Relaxed surfaces of Ga4SnTeSb2 (P-42m)

Miller indices refer to the conventional cell with roughly a = 6.1 Å, c = 6.1 Å. A slab's termination, or an adsorbate's site, needn't be the most stable one. Unless it was free, the lattice is the bulk crystal's, which may come from another functional.

A (110) slab (12 Ga, 6 Sb, 3 Sn and 3 Te atoms), relaxed in r2SCAN+rVV10 with the first 8 atoms held:
24
Lattice="6.1308 0 0 0 8.5747 0 0 0 25.095" pbc="T T F"
Ga 1.55 4.287 11.427
Sb 3.065 2.144 11.524
Sb 3.065 6.431 11.524
Ga 1.55 0 11.621
Sn 0 0 13.668
Ga 4.58 2.047 13.668
Te 0 4.287 13.668
Ga 4.58 6.528 13.668
Sb 3.277 2.135 6.911
Sb 3.277 6.44 6.911
Ga 1.996 0 7.641
Ga 1.955 4.287 7.671
Ga 4.514 2.251 9.279
Sn 6.121 4.287 9.347
Ga 4.514 6.323 9.279
Te 6.082 0 9.379
Ga 1.561 0 15.755
Sb 3.039 2.194 15.827
Sb 3.039 6.381 15.827
Ga 1.41 4.287 16.103
Ga 5.031 2.379 17.547
Ga 5.031 6.196 17.547
Te 0.095 0 18.024
Sn 0.375 4.287 18.618

A (001) slab (24 Ga, 12 Sb, 6 Sn and 6 Te atoms), relaxed in r2SCAN+rVV10:
48
Lattice="6.0632 0 0 0 12.1264 0 0 0 32.6725" pbc="T T F"
Sn 5.735 11.367 6.633
Te 3.665 9.264 7.195
Ga 1.533 10.594 8.481
Ga 5.05 0.879 8.638
Ga 0.514 5.599 8.841
Ga 4.784 7.541 8.889
Sb 6.034 3.076 9.888
Sb 3.003 0.018 10.095
Sb 2.929 6.06 10.067
Sb 0.229 9.132 10.305
Ga 1.446 1.576 11.568
Ga 4.524 4.51 11.554
Ga 4.613 10.711 11.641
Ga 1.581 7.509 11.825
Sn 0.016 0.087 13.168
Sn 6.016 5.99 13.152
Te 3.007 3.038 13.253
Te 3.127 9.129 13.304
Ga 4.619 1.46 14.808
Ga 1.388 4.607 14.811
Ga 4.659 7.465 14.798
Ga 1.464 10.738 14.759
Sb 3.013 6.067 16.321
Sb 0.038 9.099 16.286
Sb 3.05 0.004 16.352
Sb 6.026 3.036 16.386
Ga 1.404 1.401 17.875
Ga 4.6 4.674 17.914
Ga 1.444 7.523 17.864
Ga 4.675 10.67 17.862
Te 2.936 3.066 19.368
Te 3.056 9.101 19.42
Sn 6.048 6.15 19.505
Sn 0.047 12.054 19.52
Ga 4.482 1.445 20.847
Ga 1.45 4.647 21.032
Ga 4.618 7.64 21.105
Ga 1.539 10.573 21.118
Sb 5.834 3.069 22.368
Sb 3.06 6.081 22.578
Sb 3.134 12.123 22.605
Sb 0.029 9.139 22.785
Ga 1.279 1.477 23.784
Ga 5.549 11.662 23.831
Ga 1.013 6.942 24.034
Ga 4.53 4.531 24.192
Te 2.399 3.2 25.478
Sn 0.328 5.304 26.039

A (101) slab (12 Ga, 6 Sb, 3 Sn and 3 Te atoms), relaxed in r2SCAN+rVV10 with the first 8 atoms held:
24
Lattice="6.0632 0 0 0 8.6226 0 0 0 25.1548" pbc="T T F"
Ga 1.447 0.011 11.523
Te 3.032 2.227 11.487
Ga 1.447 4.444 11.451
Sb 3.032 6.539 11.487
Sn 0 0.096 13.643
Sb 0 4.407 13.643
Ga 4.616 6.598 13.582
Ga 4.616 2.216 13.704
Sb 3.304 2.183 6.773
Te 3.134 6.545 7.02
Ga 1.838 0.183 7.579
Ga 1.85 4.224 7.581
Ga 4.511 2.257 9.182
Sb 5.991 0.075 9.319
Sn 6.014 4.357 9.303
Ga 4.563 6.485 9.344
Ga 1.431 0.166 15.84
Sb 3.022 2.294 15.787
Te 3.018 6.541 15.754
Ga 1.324 4.361 16.024
Ga 5.052 2.349 17.504
Ga 5.106 6.466 17.554
Sb 0.207 0.105 18.179
Sn 0.318 4.39 18.527

A (110) slab (20 Ga, 10 Sb, 5 Sn and 5 Te atoms), relaxed in r2SCAN+rVV10 with the first 16 atoms held:
40
Lattice="6.1308 0 0 0 8.5747 0 0 0 33.6696" pbc="T T F"
Sn 0 0 13.668
Ga 4.58 2.047 13.668
Te 0 4.287 13.668
Ga 4.58 6.528 13.668
Ga 1.55 0 15.715
Sb 3.065 2.144 15.811
Sb 3.065 6.431 15.811
Ga 1.55 4.287 15.908
Te 0 0 17.955
Ga 4.58 2.24 17.955
Sn 0 4.287 17.955
Ga 4.58 6.334 17.955
Ga 1.55 4.287 20.002
Sb 3.065 2.144 20.099
Sb 3.065 6.431 20.099
Ga 1.55 0 20.195
Sb 3.286 2.127 6.864
Sb 3.286 6.448 6.864
Ga 2.002 0 7.613
Ga 1.981 4.287 7.634
Ga 4.536 2.246 9.223
Ga 4.536 6.329 9.223
Sn 0.001 4.287 9.293
Te 6.103 0 9.371
Ga 1.531 4.287 11.39
Sb 3.092 2.156 11.467
Sb 3.092 6.418 11.467
Ga 1.579 0 11.625
Sn 0.039 0 22.302
Ga 4.588 2.057 22.262
Te 0.029 4.287 22.31
Ga 4.588 6.518 22.262
Ga 1.594 0 24.388
Sb 3.067 2.196 24.441
Sb 3.067 6.379 24.441
Ga 1.443 4.287 24.749
Ga 5.06 2.388 26.161
Ga 5.06 6.187 26.161
Te 0.108 0 26.643
Sn 0.398 4.287 27.255
